Relaxed surfaces of FeMoO4 (P-1)

Miller indices refer to the conventional cell with roughly a = 4.7 Å, b = 5.7 Å, c = 4.9 Å, alpha = 90.7°, beta = 90.3°, gamma = 87.7°. A slab's termination, or an adsorbate's site, needn't be the most stable one. Unless it was free, the lattice is the bulk crystal's, which may come from another functional.

A (010) slab with O2H added as an adsorbate (16 Fe, 1 H, 16 Mo and 66 O atoms, net moment 1 μB), relaxed in r2SCAN+U with the first 32 atoms held:
99
Lattice="6.8482 0 0 -0.6194 13.7567 0 0 0 24.7677" pbc="T T F"
O 4.309 8.77 5.226
O 4.788 1.908 5.362
O 1.336 5.363 5.471
O 1.055 12.142 5.582
O 2.018 2.294 5.946
O 5.367 5.759 5.931
O 1.569 9.118 5.932
O 5.088 12.624 5.94
Mo 3.224 8.923 6.511
Mo 3.637 2.06 6.593
Mo 0.106 5.497 6.633
Mo -0.208 12.349 6.7
Fe 3.827 5.498 7.324
Fe 3.491 12.358 7.307
Fe 0.548 2.04 7.372
Fe 0.193 8.904 7.414
O 3.587 0.491 7.522
O 0 3.922 7.542
O 3.266 7.381 7.496
O 3.706 10.4 7.479
O 4.105 3.536 7.587
O -0.397 10.788 7.642
O 0.839 0.092 7.665
O 0.519 6.953 7.672
O 5.861 1.658 8.933
O 2.293 5.091 8.926
O 1.951 11.966 8.917
O 1.798 2.335 9.034
O 5.055 5.777 9.023
O 5.557 8.538 8.974
O 4.752 12.653 9.002
O 1.469 9.208 9.05
Fe 2.247 0.29 9.289
Fe 5.503 3.727 9.26
Fe 1.943 7.161 9.266
Fe 5.094 10.576 9.269
Mo 5.689 0.315 10.073
Mo 2.127 3.761 10.083
Mo 5.392 7.183 10.099
Mo 1.773 10.645 10.085
O 3.796 0.566 10.534
O 3.859 3.379 10.54
O 0.213 4.01 10.525
O 0.278 6.801 10.538
O 3.483 7.454 10.535
O 3.537 10.259 10.525
O -0.092 10.897 10.546
O -0.052 13.693 10.535
O 5.637 1.541 11.74
O 2.068 4.987 11.73
O 2.023 2.195 11.772
O 5.268 5.638 11.762
O 5.338 8.43 11.756
O 1.704 9.056 11.759
O 1.756 11.862 11.76
O 4.964 12.482 11.756
Mo 3.787 1.821 12.229
Mo 0.166 5.244 12.193
Mo 3.43 8.67 12.2
Mo -0.158 12.107 12.208
Fe 0.409 1.874 12.987
Fe 3.647 5.231 12.967
Fe 0.033 8.698 13.022
Fe 3.318 12.139 13.011
O 4.125 3.222 13.285
O -0.053 3.917 13.329
O 0.485 6.661 13.255
O 3.3 7.308 13.333
O 3.765 10.086 13.267
O 0.167 13.539 13.254
O 3.605 0.459 13.353
O -0.313 10.771 13.368
O 2.254 4.973 14.517
O 1.818 2.045 14.63
O 1.465 8.882 14.607
O 5.905 1.641 14.693
O 1.978 11.943 14.721
O 4.722 12.343 14.69
O 5.532 8.491 14.803
Fe 2.082 0.09 14.884
Fe 1.846 6.905 14.871
O 5.045 5.499 14.99
Fe 4.995 10.391 14.959
Fe 5.418 3.53 15.175
Mo 5.839 0.079 15.643
Mo 2.057 3.544 15.626
Mo 1.857 10.363 15.616
Mo 5.595 7.011 15.852
O 0.412 6.826 16.328
O 3.437 10.104 16.34
O -0.019 13.59 16.304
O 3.59 3.214 16.418
O 0.531 3.628 16.474
O 2.578 5.645 16.849
O 0.609 10.496 16.764
O 4.696 0.271 16.876
O 4.691 7.318 17.277
O 2.904 5.761 18.119
H 3.551 6.537 18.085

A (010) slab with O2H added as an adsorbate (16 Fe, 1 H, 16 Mo and 66 O atoms, net moment 1 μB), relaxed in r2SCAN+U with the first 32 atoms held:
99
Lattice="6.8482 0 0 -0.6194 13.7567 0 0 0 24.7677" pbc="T T F"
O 4.309 8.77 5.226
O 4.788 1.908 5.362
O 1.336 5.363 5.471
O 1.055 12.142 5.582
O 2.018 2.294 5.946
O 5.367 5.759 5.931
O 1.569 9.118 5.932
O 5.088 12.624 5.94
Mo 3.224 8.923 6.511
Mo 3.637 2.06 6.593
Mo 0.106 5.497 6.633
Mo -0.208 12.349 6.7
Fe 3.827 5.498 7.324
Fe 3.491 12.358 7.307
Fe 0.548 2.04 7.372
Fe 0.193 8.904 7.414
O 3.587 0.491 7.522
O 0 3.922 7.542
O 3.266 7.381 7.496
O 3.706 10.4 7.479
O 4.105 3.536 7.587
O -0.397 10.788 7.642
O 0.839 0.092 7.665
O 0.519 6.953 7.672
O 5.861 1.658 8.933
O 2.293 5.091 8.926
O 1.951 11.966 8.917
O 1.798 2.335 9.034
O 5.055 5.777 9.023
O 5.557 8.538 8.974
O 4.752 12.653 9.002
O 1.469 9.208 9.05
Fe 2.248 0.29 9.288
Fe 5.503 3.727 9.258
Fe 1.943 7.161 9.268
Fe 5.094 10.576 9.27
Mo 5.691 0.315 10.073
Mo 2.127 3.761 10.083
Mo 5.39 7.182 10.098
Mo 1.773 10.645 10.086
O 3.797 0.566 10.535
O 3.86 3.379 10.539
O 0.211 4.008 10.525
O 0.275 6.8 10.537
O 3.484 7.453 10.535
O 3.539 10.259 10.526
O -0.09 10.897 10.547
O -0.049 13.693 10.535
O 5.639 1.54 11.739
O 2.065 4.984 11.729
O 2.024 2.193 11.77
O 5.263 5.637 11.762
O 5.339 8.433 11.755
O 1.706 9.058 11.756
O 1.759 11.863 11.761
O 4.967 12.481 11.757
Mo 3.788 1.818 12.224
Mo 0.159 5.24 12.191
Mo 3.433 8.674 12.199
Mo -0.155 12.107 12.211
Fe 0.414 1.874 12.996
Fe 3.634 5.232 12.969
Fe 0.033 8.698 13.019
Fe 3.323 12.138 13.015
O 0.484 6.66 13.247
O 4.126 3.224 13.283
O -0.053 3.915 13.332
O 3.302 7.309 13.329
O 3.769 10.085 13.272
O 0.168 13.539 13.257
O 3.607 0.46 13.352
O -0.311 10.772 13.369
O 2.258 4.975 14.538
O 1.819 2.047 14.635
O 1.466 8.888 14.592
O 5.909 1.636 14.698
O 1.982 11.947 14.722
O 4.727 12.337 14.696
Fe 1.842 6.911 14.848
O 5.545 8.482 14.82
Fe 2.086 0.096 14.885
O 5.064 5.496 14.99
Fe 5.003 10.383 14.969
Fe 5.364 3.516 15.132
Mo 5.846 0.072 15.65
Mo 2.088 3.536 15.647
Mo 1.854 10.363 15.61
Mo 5.628 6.997 15.862
O 0.452 6.798 16.324
O 3.429 10.095 16.341
O -0.011 13.584 16.307
O 3.638 3.183 16.408
O 0.61 3.609 16.549
O 0.595 10.492 16.748
O 4.709 0.261 16.887
O 2.675 5.613 16.86
O 4.742 7.295 17.297
O 2.915 5.759 18.143
H 3.586 6.513 18.129

A (010) slab with O2H added as an adsorbate (16 Fe, 1 H, 16 Mo and 66 O atoms, net moment 1 μB), relaxed in r2SCAN+U with the first 32 atoms held:
99
Lattice="6.8482 0 0 -0.6194 13.7567 0 0 0 24.7677" pbc="T T F"
O 4.309 8.77 5.226
O 4.788 1.908 5.362
O 1.336 5.363 5.471
O 1.055 12.142 5.582
O 2.018 2.294 5.946
O 5.367 5.759 5.931
O 1.569 9.118 5.932
O 5.088 12.624 5.94
Mo 3.224 8.923 6.511
Mo 3.637 2.06 6.593
Mo 0.106 5.497 6.633
Mo -0.208 12.349 6.7
Fe 3.827 5.498 7.324
Fe 3.491 12.358 7.307
Fe 0.548 2.04 7.372
Fe 0.193 8.904 7.414
O 3.587 0.491 7.522
O 0 3.922 7.542
O 3.266 7.381 7.496
O 3.706 10.4 7.479
O 4.105 3.536 7.587
O -0.397 10.788 7.642
O 0.839 0.092 7.665
O 0.519 6.953 7.672
O 5.861 1.658 8.933
O 2.293 5.091 8.926
O 1.951 11.966 8.917
O 1.798 2.335 9.034
O 5.055 5.777 9.023
O 5.557 8.538 8.974
O 4.752 12.653 9.002
O 1.469 9.208 9.05
Fe 2.247 0.289 9.284
Fe 5.504 3.727 9.255
Fe 1.939 7.161 9.264
Fe 5.092 10.575 9.272
Mo 5.692 0.313 10.072
Mo 2.133 3.761 10.085
Mo 5.385 7.182 10.101
Mo 1.769 10.646 10.085
O 3.795 0.556 10.529
O 3.862 3.37 10.531
O 0.22 4.02 10.512
O 0.276 6.804 10.539
O 3.474 7.452 10.537
O 3.534 10.258 10.523
O -0.093 10.902 10.547
O -0.047 13.693 10.536
O 5.638 1.538 11.734
O 5.262 5.632 11.742
O 2.02 2.182 11.764
O 2.078 4.98 11.755
O 5.324 8.419 11.764
O 1.689 9.061 11.756
O 1.759 11.866 11.758
O 4.968 12.497 11.76
Mo 3.79 1.807 12.214
Mo 0.156 5.245 12.171
Mo 3.413 8.667 12.202
Mo -0.152 12.119 12.209
Fe 0.447 1.858 12.985
Fe 3.62 5.251 13.035
Fe 0.028 8.708 13.018
Fe 3.309 12.145 13.012
O 4.085 3.22 13.26
O -0.012 3.887 13.278
O 0.486 6.652 13.258
O 3.75 10.09 13.254
O 0.195 13.538 13.272
O 3.589 0.468 13.365
O 3.237 7.33 13.359
O -0.316 10.777 13.354
O 5.939 1.59 14.588
O 4.995 5.467 14.647
O 1.43 8.925 14.654
O 4.724 12.324 14.661
O 1.868 2.086 14.805
O 2.253 5.036 14.841
O 5.532 8.49 14.753
O 1.978 11.959 14.755
Fe 2.099 0.108 14.933
Fe 1.724 6.971 14.906
Fe 4.992 10.373 14.932
Fe 5.383 3.5 14.972
Mo 5.819 0.073 15.594
Mo 5.477 6.915 15.667
Mo 1.885 10.388 15.67
Mo 1.918 3.577 15.828
O 0.223 3.65 16.245
O 3.808 3.19 16.316
O 0.25 6.678 16.315
O 3.486 10.121 16.343
O -0.067 13.601 16.32
O 4.613 0.314 16.764
O 4.317 7.046 16.894
O 0.697 10.539 16.87
H 3.981 3.328 17.281
O 2.003 4.027 17.896
O 3.085 3.927 18.577

A (010) slab with O2H added as an adsorbate (16 Fe, 1 H, 16 Mo and 66 O atoms, net moment 1 μB), relaxed in r2SCAN+U with the first 32 atoms held:
99
Lattice="6.8482 0 0 -0.6194 13.7567 0 0 0 24.7677" pbc="T T F"
O 4.309 8.77 5.226
O 4.788 1.908 5.362
O 1.336 5.363 5.471
O 1.055 12.142 5.582
O 2.018 2.294 5.946
O 5.367 5.759 5.931
O 1.569 9.118 5.932
O 5.088 12.624 5.94
Mo 3.224 8.923 6.511
Mo 3.637 2.06 6.593
Mo 0.106 5.497 6.633
Mo -0.208 12.349 6.7
Fe 3.827 5.498 7.324
Fe 3.491 12.358 7.307
Fe 0.548 2.04 7.372
Fe 0.193 8.904 7.414
O 3.587 0.491 7.522
O 0 3.922 7.542
O 3.266 7.381 7.496
O 3.706 10.4 7.479
O 4.105 3.536 7.587
O -0.397 10.788 7.642
O 0.839 0.092 7.665
O 0.519 6.953 7.672
O 5.861 1.658 8.933
O 2.293 5.091 8.926
O 1.951 11.966 8.917
O 1.798 2.335 9.034
O 5.055 5.777 9.023
O 5.557 8.538 8.974
O 4.752 12.653 9.002
O 1.469 9.208 9.05
Fe 2.244 0.289 9.285
Fe 5.505 3.728 9.258
Fe 1.94 7.161 9.265
Fe 5.091 10.573 9.27
Mo 5.688 0.313 10.07
Mo 2.134 3.762 10.085
Mo 5.386 7.182 10.102
Mo 1.77 10.645 10.085
O 3.794 0.554 10.531
O 3.862 3.367 10.533
O 0.222 4.018 10.511
O 0.279 6.803 10.539
O 3.476 7.454 10.536
O 3.533 10.26 10.522
O -0.095 10.902 10.545
O -0.051 13.695 10.539
O 5.633 1.537 11.734
O 5.266 5.633 11.742
O 2.021 2.177 11.766
O 2.081 4.978 11.754
O 5.327 8.417 11.766
O 1.69 9.06 11.758
O 1.753 11.869 11.756
O 4.962 12.494 11.758
Mo 3.789 1.806 12.22
Mo 0.159 5.249 12.173
Mo 3.415 8.663 12.204
Mo -0.159 12.115 12.206
Fe 0.442 1.852 12.967
Fe 3.616 5.248 13.047
Fe 0.037 8.7 13.024
Fe 3.299 12.142 13.006
O 4.083 3.217 13.266
O -0.005 3.883 13.272
O 0.499 6.647 13.264
O 3.746 10.091 13.253
O 0.183 13.534 13.277
O 3.585 0.467 13.374
O 3.242 7.328 13.357
O -0.319 10.774 13.352
O 5.939 1.623 14.576
O 5.015 5.501 14.618
O 4.705 12.338 14.644
O 5.539 8.511 14.743
O 1.44 8.896 14.68
O 1.859 2.059 14.807
O 1.964 11.935 14.755
Fe 2.079 0.068 14.944
O 2.278 5.017 14.871
Fe 1.733 6.932 14.937
Fe 4.992 10.388 14.922
Fe 5.411 3.546 14.967
Mo 5.777 0.1 15.565
Mo 5.46 6.939 15.662
Mo 1.896 10.366 15.683
Mo 1.935 3.521 15.837
O 0.25 3.764 16.227
O 3.856 3.397 16.334
O 0.217 6.709 16.344
O 3.507 10.128 16.345
O -0.125 13.616 16.318
O 4.533 0.37 16.696
O 4.257 7.071 16.851
O 0.725 10.522 16.897
H 3.993 3.179 17.289
O 1.891 3.088 17.905
O 2.964 2.904 18.59

A (010) slab with O2H added as an adsorbate (16 Fe, 1 H, 16 Mo and 66 O atoms, net moment 1 μB), relaxed in r2SCAN+U with the first 32 atoms held:
99
Lattice="6.8482 0 0 -0.6194 13.7567 0 0 0 24.7677" pbc="T T F"
O 4.309 8.77 5.226
O 4.788 1.908 5.362
O 1.336 5.363 5.471
O 1.055 12.142 5.582
O 2.018 2.294 5.946
O 5.367 5.759 5.931
O 1.569 9.118 5.932
O 5.088 12.624 5.94
Mo 3.224 8.923 6.511
Mo 3.637 2.06 6.593
Mo 0.106 5.497 6.633
Mo -0.208 12.349 6.7
Fe 3.827 5.498 7.324
Fe 3.491 12.358 7.307
Fe 0.548 2.04 7.372
Fe 0.193 8.904 7.414
O 3.587 0.491 7.522
O 0 3.922 7.542
O 3.266 7.381 7.496
O 3.706 10.4 7.479
O 4.105 3.536 7.587
O -0.397 10.788 7.642
O 0.839 0.092 7.665
O 0.519 6.953 7.672
O 5.861 1.658 8.933
O 2.293 5.091 8.926
O 1.951 11.966 8.917
O 1.798 2.335 9.034
O 5.055 5.777 9.023
O 5.557 8.538 8.974
O 4.752 12.653 9.002
O 1.469 9.208 9.05
Fe 2.25 0.289 9.283
Fe 5.502 3.728 9.255
Fe 1.937 7.161 9.265
Fe 5.09 10.573 9.272
Mo 5.699 0.312 10.071
Mo 2.132 3.763 10.084
Mo 5.384 7.182 10.101
Mo 1.769 10.645 10.085
O 3.797 0.56 10.536
O 3.86 3.371 10.53
O 0.218 4.015 10.506
O 0.276 6.798 10.543
O 3.474 7.452 10.534
O 3.531 10.259 10.523
O -0.094 10.899 10.546
O -0.043 13.693 10.535
O 5.646 1.525 11.735
O 5.255 5.634 11.738
O 2.034 2.181 11.78
O 2.065 4.97 11.759
O 5.326 8.415 11.763
O 1.688 9.052 11.757
O 1.752 11.866 11.757
O 4.966 12.488 11.755
Mo 3.797 1.797 12.218
Mo 0.142 5.242 12.17
Mo 3.413 8.657 12.204
Mo -0.159 12.109 12.212
Fe 0.453 1.845 12.989
Fe 3.596 5.242 13.049
Fe 0.039 8.69 13.022
Fe 3.296 12.136 13.006
O 4.143 3.221 13.253
O -0.058 3.862 13.252
O 0.481 6.632 13.271
O 3.741 10.085 13.253
O 0.18 13.527 13.28
O 3.596 0.464 13.37
O 3.249 7.322 13.356
O -0.318 10.765 13.354
O 5.905 1.621 14.584
O 5.028 5.445 14.609
O 4.702 12.323 14.631
O 5.532 8.491 14.728
O 1.433 8.887 14.681
O 1.825 2.028 14.786
O 1.96 11.936 14.757
O 2.282 5.041 14.851
Fe 4.99 10.373 14.919
Fe 2.072 0.072 14.973
Fe 5.393 3.519 15.009
Fe 1.726 6.924 14.952
Mo 5.753 0.081 15.567
Mo 5.447 6.919 15.642
Mo 1.893 10.362 15.678
Mo 1.977 3.512 15.825
O 0.167 3.734 16.015
O 3.87 3.294 16.064
O 3.505 10.121 16.337
O -0.158 13.593 16.325
O 0.186 6.713 16.355
O 4.504 0.314 16.696
O 4.223 7.056 16.807
O 0.725 10.518 16.893
O 1.963 3.232 17.701
H 3.815 3.09 17.851
O 3.109 3.269 18.513

A (010) slab (16 Fe, 16 Mo and 64 O atoms), relaxed in r2SCAN+U with the first 32 atoms held:
96
Lattice="6.8482 0 0 -0.6194 13.7567 0 0 0 24.7677" pbc="T T F"
O 4.309 8.77 5.226
O 4.788 1.908 5.362
O 1.336 5.363 5.471
O 1.055 12.142 5.582
O 2.018 2.294 5.946
O 5.367 5.759 5.931
O 1.569 9.118 5.932
O 5.088 12.624 5.94
Mo 3.224 8.923 6.511
Mo 3.637 2.06 6.593
Mo 0.106 5.497 6.633
Mo -0.208 12.349 6.7
Fe 3.827 5.498 7.324
Fe 3.491 12.358 7.307
Fe 0.548 2.04 7.372
Fe 0.193 8.904 7.414
O 3.587 0.491 7.522
O 0 3.922 7.542
O 3.266 7.381 7.496
O 3.706 10.4 7.479
O 4.105 3.536 7.587
O -0.397 10.788 7.642
O 0.839 0.092 7.665
O 0.519 6.953 7.672
O 5.861 1.658 8.933
O 2.293 5.091 8.926
O 1.951 11.966 8.917
O 1.798 2.335 9.034
O 5.055 5.777 9.023
O 5.557 8.538 8.974
O 4.752 12.653 9.002
O 1.469 9.208 9.05
Fe 2.251 0.288 9.274
Fe 5.503 3.729 9.258
Fe 1.942 7.161 9.268
Fe 5.093 10.573 9.268
Mo 5.706 0.311 10.073
Mo 2.131 3.762 10.083
Mo 5.394 7.182 10.101
Mo 1.777 10.644 10.086
O 3.798 0.561 10.528
O 3.857 3.37 10.527
O 0.213 4.009 10.525
O 0.277 6.797 10.539
O 3.478 7.445 10.538
O 3.537 10.253 10.519
O -0.094 10.892 10.543
O -0.038 13.691 10.525
O 5.645 1.527 11.748
O 2.011 2.166 11.748
O 5.268 5.609 11.75
O 4.964 12.487 11.746
O 2.067 4.965 11.754
O 5.331 8.408 11.764
O 1.693 9.052 11.757
O 1.759 11.852 11.757
Mo 3.737 1.779 12.197
Mo 0.152 5.217 12.194
Mo 3.417 8.657 12.203
Mo -0.16 12.092 12.202
Fe 0.349 1.813 13.012
Fe 3.616 5.254 13.023
Fe 0.035 8.691 13.024
Fe 3.311 12.131 13.018
O 4.067 3.204 13.25
O 0.175 13.524 13.248
O 3.574 0.445 13.35
O -0.01 3.883 13.346
O 0.483 6.639 13.251
O 3.754 10.083 13.253
O 3.255 7.324 13.356
O -0.32 10.763 13.36
O 5.855 1.612 14.747
O 1.752 2.014 14.661
O 2.27 5.051 14.749
O 5.016 5.451 14.666
O 1.435 8.889 14.669
O 1.964 11.929 14.748
O 4.708 12.331 14.669
O 5.538 8.489 14.757
Fe 2.035 0.058 14.92
Fe 5.305 3.496 14.927
Fe 1.717 6.934 14.931
Fe 4.989 10.375 14.933
Mo 5.784 0.044 15.676
Mo 2.2 3.481 15.674
Mo 5.465 6.919 15.68
Mo 1.885 10.362 15.675
O 3.807 3.235 16.34
O 0.224 6.67 16.346
O 3.49 10.112 16.345
O -0.074 13.554 16.338
O 4.611 0.194 16.888
O 1.018 3.624 16.878
O 4.286 7.063 16.887
O 0.703 10.512 16.878

A (010) slab with OH added as an adsorbate (16 Fe, 1 H, 16 Mo and 65 O atoms, net moment 1 μB), relaxed in r2SCAN+U with the first 32 atoms held:
98
Lattice="6.8482 0 0 -0.6194 13.7567 0 0 0 24.7677" pbc="T T F"
O 4.309 8.77 5.226
O 4.788 1.908 5.362
O 1.336 5.363 5.471
O 1.055 12.142 5.582
O 2.018 2.294 5.946
O 5.367 5.759 5.931
O 1.569 9.118 5.932
O 5.088 12.624 5.94
Mo 3.224 8.923 6.511
Mo 3.637 2.06 6.593
Mo 0.106 5.497 6.633
Mo -0.208 12.349 6.7
Fe 3.827 5.498 7.324
Fe 3.491 12.358 7.307
Fe 0.548 2.04 7.372
Fe 0.193 8.904 7.414
O 3.587 0.491 7.522
O 0 3.922 7.542
O 3.266 7.381 7.496
O 3.706 10.4 7.479
O 4.105 3.536 7.587
O -0.397 10.788 7.642
O 0.839 0.092 7.665
O 0.519 6.953 7.672
O 5.861 1.658 8.933
O 2.293 5.091 8.926
O 1.951 11.966 8.917
O 1.798 2.335 9.034
O 5.055 5.777 9.023
O 5.557 8.538 8.974
O 4.752 12.653 9.002
O 1.469 9.208 9.05
Fe 5.481 3.724 9.247
Fe 2.264 0.29 9.27
Fe 1.928 7.162 9.279
Fe 5.1 10.573 9.278
Mo 5.721 0.307 10.071
Mo 2.11 3.767 10.081
Mo 5.365 7.184 10.102
Mo 1.782 10.643 10.09
O 3.822 0.57 10.526
O 3.837 3.348 10.543
O 0.196 4.007 10.483
O 3.473 7.455 10.535
O 3.541 10.272 10.533
O -0.026 13.691 10.513
O 0.259 6.785 10.556
O -0.088 10.907 10.563
O 1.962 2.14 11.745
O 2.034 4.948 11.742
O 5.23 5.618 11.721
O 5.69 1.525 11.782
O 5.321 8.421 11.769
O 1.699 9.064 11.758
O 1.769 11.878 11.754
O 4.989 12.488 11.768
Mo 3.747 1.788 12.183
Mo 0.109 5.227 12.16
Mo 3.419 8.669 12.24
Mo -0.129 12.111 12.22
Fe 0.417 1.849 13.025
Fe 3.563 5.218 13.047
Fe 0.026 8.678 13.029
Fe 3.346 12.117 13.051
O 4.086 3.174 13.249
O -0.104 3.804 13.217
O 0.169 13.611 13.234
O 3.588 0.437 13.305
O 0.463 6.598 13.254
O 3.253 7.302 13.34
O 3.749 10.071 13.314
O -0.302 10.796 13.378
O 1.654 2.198 14.428
O 5.037 5.464 14.544
O 1.43 8.801 14.6
O 1.937 11.908 14.629
O 2.256 4.922 14.735
O 5.513 8.508 14.745
O 5.913 1.58 14.752
O 4.662 12.317 14.802
Fe 2.191 0.16 14.938
Fe 5.348 3.493 14.94
Fe 1.725 6.799 14.962
Fe 4.998 10.372 15.132
Mo 1.716 10.354 15.54
Mo 5.407 6.905 15.614
Mo 5.92 0.013 15.742
Mo 2.361 3.361 15.792
O 0.07 13.384 16.219
O 2.879 1.399 16.289
O 0.141 6.65 16.331
O 4.015 3.667 16.407
O 3.233 10.145 16.39
O 0.305 10.512 16.514
O 4.151 7.031 16.749
H 3.54 1.231 16.974
O 1.182 3.636 16.965
O 5.064 0.193 17.192

A (010) slab with O added as an adsorbate (16 Fe, 16 Mo and 65 O atoms), relaxed in r2SCAN+U with the first 32 atoms held:
97
Lattice="6.8482 0 0 -0.6194 13.7567 0 0 0 24.7677" pbc="T T F"
O 4.309 8.77 5.226
O 4.788 1.908 5.362
O 1.336 5.363 5.471
O 1.055 12.142 5.582
O 2.018 2.294 5.946
O 5.367 5.759 5.931
O 1.569 9.118 5.932
O 5.088 12.624 5.94
Mo 3.224 8.923 6.511
Mo 3.637 2.06 6.593
Mo 0.106 5.497 6.633
Mo -0.208 12.349 6.7
Fe 3.827 5.498 7.324
Fe 3.491 12.358 7.307
Fe 0.548 2.04 7.372
Fe 0.193 8.904 7.414
O 3.587 0.491 7.522
O 0 3.922 7.542
O 3.266 7.381 7.496
O 3.706 10.4 7.479
O 4.105 3.536 7.587
O -0.397 10.788 7.642
O 0.839 0.092 7.665
O 0.519 6.953 7.672
O 5.861 1.658 8.933
O 2.293 5.091 8.926
O 1.951 11.966 8.917
O 1.798 2.335 9.034
O 5.055 5.777 9.023
O 5.557 8.538 8.974
O 4.752 12.653 9.002
O 1.469 9.208 9.05
Fe 5.481 3.724 9.246
Fe 2.258 0.287 9.262
Fe 1.924 7.165 9.287
Fe 5.101 10.572 9.28
Mo 5.718 0.308 10.067
Mo 2.106 3.767 10.08
Mo 5.348 7.187 10.106
Mo 1.789 10.643 10.093
O 3.815 0.571 10.503
O 3.842 3.347 10.543
O 0.199 4.015 10.477
O 3.474 7.457 10.544
O 3.544 10.268 10.539
O -0.03 13.69 10.503
O 0.254 6.79 10.565
O -0.091 10.902 10.563
O 1.959 2.163 11.722
O 2.042 4.963 11.738
O 5.23 5.629 11.727
O 5.673 1.533 11.763
O 5.314 8.419 11.791
O 1.702 9.053 11.773
O 1.769 11.86 11.751
O 4.986 12.479 11.774
Mo 0.114 5.256 12.147
Mo 3.734 1.8 12.151
Mo -0.126 12.101 12.215
Mo 3.419 8.673 12.277
Fe 0.389 1.855 13.012
Fe 3.534 5.198 13.082
Fe 0.02 8.678 13.06
Fe 3.366 12.118 13.065
O 3.563 0.405 13.231
O -0.079 3.818 13.196
O 0.181 13.616 13.186
O 4.079 3.157 13.254
O 0.486 6.592 13.281
O 3.728 10.079 13.342
O 3.238 7.299 13.369
O -0.299 10.815 13.406
O 1.634 2.088 14.401
O 5.04 5.508 14.501
O 1.421 8.813 14.619
O 1.935 11.982 14.619
O 5.916 1.647 14.716
O 2.309 4.771 14.825
O 5.493 8.558 14.778
Fe 2.203 0.246 14.876
Fe 5.458 3.559 14.886
O 4.603 12.387 14.948
Fe 1.751 6.668 15
Fe 5.039 10.453 15.256
Mo 1.644 10.399 15.5
Mo 5.389 6.933 15.599
Mo 5.83 0.151 15.821
Mo 2.637 3.148 15.829
O 3.361 1.278 15.86
O 0.091 13.6 16.04
O 0.121 6.643 16.315
O 4.235 3.657 16.429
O 3.11 10.201 16.414
O 0.165 10.578 16.399
O 4.11 7.021 16.717
O 1.537 3.234 17.094
O 5.291 0.282 17.399
